Relaxed surfaces of ZrSn2 (Fddd)

Miller indices refer to the conventional cell with roughly a = 9.5 Å, b = 5.6 Å, c = 9.9 Å. A slab's termination, or an adsorbate's site, needn't be the most stable one. Unless it was free, the lattice is the bulk crystal's, which may come from another functional.

A (311) slab (20 Sn and 10 Zr atoms), relaxed in r2SCAN:
30
Lattice="5.7319 0 0 -1.5016 8.8433 0 0 0 26.5048" pbc="T T F"
Sn 4.268 5.299 7.41
Sn 2.759 2.471 7.523
Sn 4.348 0.006 7.817
Zr -0.012 8.296 7.791
Sn 1.383 5.723 8.193
Zr -0.068 2.813 8.335
Sn 4.175 7.097 10.123
Sn 1.477 1.206 10.247
Zr 2.821 4.108 10.234
Zr 1.342 7.492 10.837
Sn 4.321 1.619 10.89
Sn -0.055 4.617 10.868
Sn 1.399 2.972 12.94
Sn 2.821 5.885 12.885
Zr -1.49 8.839 12.899
Sn 2.877 0.416 13.565
Zr 4.264 3.392 13.606
Sn -0.047 6.346 13.62
Sn -0.045 1.769 15.615
Sn 2.829 7.614 15.637
Zr 1.433 4.739 15.668
Sn 2.799 2.182 16.258
Zr -0.046 8.123 16.271
Sn 4.331 5.134 16.382
Zr 4.344 0.575 18.17
Sn 1.392 6.508 18.312
Sn -0.072 3.382 18.688
Zr 2.787 3.935 18.714
Sn 1.517 0.917 18.982
Sn 4.239 6.932 19.095

A (111) slab (16 Sn and 8 Zr atoms), relaxed in r2SCAN:
24
Lattice="5.607 0 0 -1.4415 5.5477 0 0 0 32.2007" pbc="T T F"
Sn 4.286 3.129 7.694
Sn 2.645 0.58 8.479
Zr 1.408 3.268 9.008
Zr 4.131 5.533 10.02
Sn 4.173 2.546 10.495
Sn 1.378 4.869 11.467
Sn 1.374 1.883 11.879
Sn 4.195 4.119 13.005
Zr 4.225 1.146 13.344
Zr 1.441 3.379 14.458
Sn 1.486 0.434 14.819
Sn 4.284 2.667 15.902
Sn 2.844 5.249 16.298
Sn 1.477 1.935 17.382
Zr 0.08 4.538 17.743
Zr 4.345 1.222 18.857
Sn 2.933 3.798 19.196
Sn 1.588 0.485 20.322
Sn 0.143 3.047 20.734
Sn 2.956 5.37 21.706
Zr 2.997 2.384 22.18
Zr 0.113 4.648 23.192
Sn 0.318 1.788 23.722
Sn 2.842 4.787 24.506

A (001) slab (12 Sn and 6 Zr atoms), relaxed in r2SCAN:
18
Lattice="5.607 0 0 -2.724 4.9009 0 0 0 27.4429" pbc="T T F"
Sn 0.071 1.69 7.347
Sn 2.812 3.211 7.347
Zr 2.804 0 7.592
Sn 4.249 0.856 9.938
Sn -1.366 4.045 9.938
Zr 1.442 2.45 10
Sn 1.411 0.817 12.476
Zr -1.362 2.45 12.48
Sn 1.472 4.084 12.476
Zr 0 0 14.963
Sn 2.834 1.634 14.967
Sn 0.049 3.267 14.967
Zr 2.804 0 17.443
Sn -0.004 1.594 17.505
Sn 2.887 3.307 17.505
Zr 1.442 2.45 19.851
Sn 4.174 0.76 20.096
Sn -1.291 4.14 20.096

A (100) slab (12 Sn and 6 Zr atoms), relaxed in r2SCAN:
18
Lattice="5.686 0 0 -2.843 4.9772 0 0 0 28.6481" pbc="T T F"
Sn -1.421 2.489 7.58
Zr 2.843 0 8.466
Sn 1.421 2.489 8.919
Sn 0 0 9.749
Zr -1.421 2.489 10.748
Sn 2.843 0 11.523
Sn 1.421 2.489 12.302
Zr 0 0 13.033
Sn -1.421 2.489 13.896
Sn 2.843 0 14.752
Zr 1.421 2.489 15.615
Sn 0 0 16.346
Sn -1.421 2.489 17.126
Zr 2.843 0 17.9
Sn 1.421 2.489 18.899
Sn 0 0 19.729
Zr -1.421 2.489 20.182
Sn 2.843 0 21.068

A (011) slab (20 Sn and 10 Zr atoms), relaxed in r2SCAN:
30
Lattice="5.7319 0 0 0 9.6656 0 0 0 24.8746" pbc="T T F"
Sn 2.797 0.623 7.388
Sn 5.663 6.626 7.388
Sn 5.485 3.023 7.452
Sn 2.619 4.226 7.452
Zr 2.831 7.265 7.67
Zr 5.697 9.65 7.67
Sn 4.295 1.625 9.933
Zr 1.469 2.405 9.899
Zr 4.335 4.844 9.899
Sn 1.429 5.625 9.933
Sn 4.395 8.03 9.998
Sn 1.529 8.885 9.998
Zr 2.912 0.014 12.437
Sn 0.046 0.821 12.437
Sn 2.912 3.188 12.437
Sn 0.046 4.061 12.437
Sn 2.912 6.428 12.437
Zr 0.046 7.235 12.437
Sn 1.528 1.625 14.941
Sn 4.394 5.625 14.941
Sn 1.428 8.03 14.877
Sn 4.294 8.885 14.877
Zr 4.354 2.405 14.976
Zr 1.488 4.844 14.976
Zr 2.992 7.265 17.205
Zr 0.126 9.65 17.205
Sn 0.338 3.023 17.422
Sn 3.204 4.226 17.422
Sn 3.026 0.623 17.486
Sn 0.16 6.626 17.486
